Relaxed surfaces of TaNb2C2 (R-3m)

Miller indices refer to the conventional cell with roughly a = 3.2 Å, c = 22.6 Å. A slab's termination, or an adsorbate's site, needn't be the most stable one. Unless it was free, the lattice is the bulk crystal's, which may come from another functional.

A (01-15) slab (8 C, 8 Nb and 4 Ta atoms), relaxed in RPBE:
20
Lattice="3.1733 0 0 1.5866 8.8174 0 0 0 22.4576" pbc="T T F"
C 3.174 4.742 7.545
Nb 1.587 6.184 7.632
C 3.174 1.574 7.696
Ta 1.587 3.166 7.846
Nb 1.587 0.138 8.001
Nb 3.174 4.795 9.876
C 1.587 3.289 9.972
C 1.587 0.097 10.13
Ta 3.173 1.702 10.1
Nb 1.586 7.404 10.284
Nb 1.587 3.345 12.174
C 3.173 1.834 12.328
Ta 1.587 0.23 12.358
C 1.586 7.46 12.486
Nb 3.173 5.954 12.581
Nb 3.173 1.794 14.456
Ta 1.586 7.584 14.612
C 1.586 0.358 14.761
Nb 1.586 4.566 14.825
C 3.173 6.007 14.913

A (01-15) slab with H added as an adsorbate (16 C, 1 H, 16 Nb and 8 Ta atoms), relaxed in RPBE with the first 20 atoms held:
41
Lattice="6.3466 0 0 1.5866 8.8174 0 0 0 22.4576" pbc="T T F"
C 3.174 4.742 6.295
C 6.347 4.742 6.295
C 3.174 1.574 6.446
C 6.347 1.574 6.446
Nb 1.587 6.184 6.382
Nb 4.761 6.184 6.382
Ta 1.587 3.166 6.596
Ta 4.76 3.166 6.596
Nb 1.587 0.138 6.751
Nb 4.76 0.138 6.751
Nb 3.174 4.795 8.626
Nb 6.347 4.795 8.626
C 1.587 3.289 8.722
C 4.76 3.289 8.722
Ta 3.173 1.702 8.85
Ta 6.347 1.702 8.85
C 1.587 0.097 8.88
C 4.76 0.097 8.88
Nb 1.586 7.404 9.034
Nb 4.759 7.404 9.034
Nb 1.588 3.344 10.928
Nb 4.765 3.344 10.928
Ta 1.585 0.236 11.107
Ta 4.757 0.237 11.106
C 3.173 1.838 11.079
C 6.345 1.835 11.086
C 1.584 7.462 11.235
C 4.758 7.464 11.234
Nb 3.167 5.959 11.334
Nb 6.341 5.958 11.329
Nb 3.169 1.809 13.21
Nb 6.341 1.809 13.225
Ta 1.588 7.584 13.355
Ta 4.751 7.585 13.352
C 1.581 0.373 13.489
C 4.758 0.368 13.492
Nb 1.586 4.579 13.587
Nb 4.755 4.58 13.588
C 3.17 6.026 13.659
C 6.343 6.03 13.652
H 6.343 3.451 14.332

A (01-15) slab with N added as an adsorbate (16 C, 1 N, 16 Nb and 8 Ta atoms), relaxed in RPBE with the first 20 atoms held:
41
Lattice="6.3466 0 0 1.5866 8.8174 0 0 0 22.4576" pbc="T T F"
C 3.174 4.742 6.295
C 6.347 4.742 6.295
C 3.174 1.574 6.446
C 6.347 1.574 6.446
Nb 1.587 6.184 6.382
Nb 4.761 6.184 6.382
Ta 1.587 3.166 6.596
Ta 4.76 3.166 6.596
Nb 1.587 0.138 6.751
Nb 4.76 0.138 6.751
Nb 3.174 4.795 8.626
Nb 6.347 4.795 8.626
C 1.587 3.289 8.722
C 4.76 3.289 8.722
Ta 3.173 1.702 8.85
Ta 6.347 1.702 8.85
C 1.587 0.097 8.88
C 4.76 0.097 8.88
Nb 1.586 7.404 9.034
Nb 4.759 7.404 9.034
Nb 1.598 3.359 10.934
Nb 4.754 3.355 10.931
Ta 1.59 0.243 11.101
Ta 4.757 0.242 11.103
C 3.171 1.833 11.075
C 6.348 1.843 11.06
C 1.578 7.459 11.231
C 4.762 7.463 11.236
Nb 6.338 5.948 11.343
Nb 3.166 5.951 11.328
Nb 6.346 1.81 13.162
Nb 3.173 1.866 13.279
Ta 1.565 7.601 13.342
Ta 4.77 7.619 13.354
C 1.575 0.384 13.465
C 4.76 0.389 13.47
C 3.167 6.109 13.567
Nb 1.646 4.591 13.679
Nb 4.682 4.602 13.681
C 6.341 6.074 13.725
N 3.167 3.436 14.484
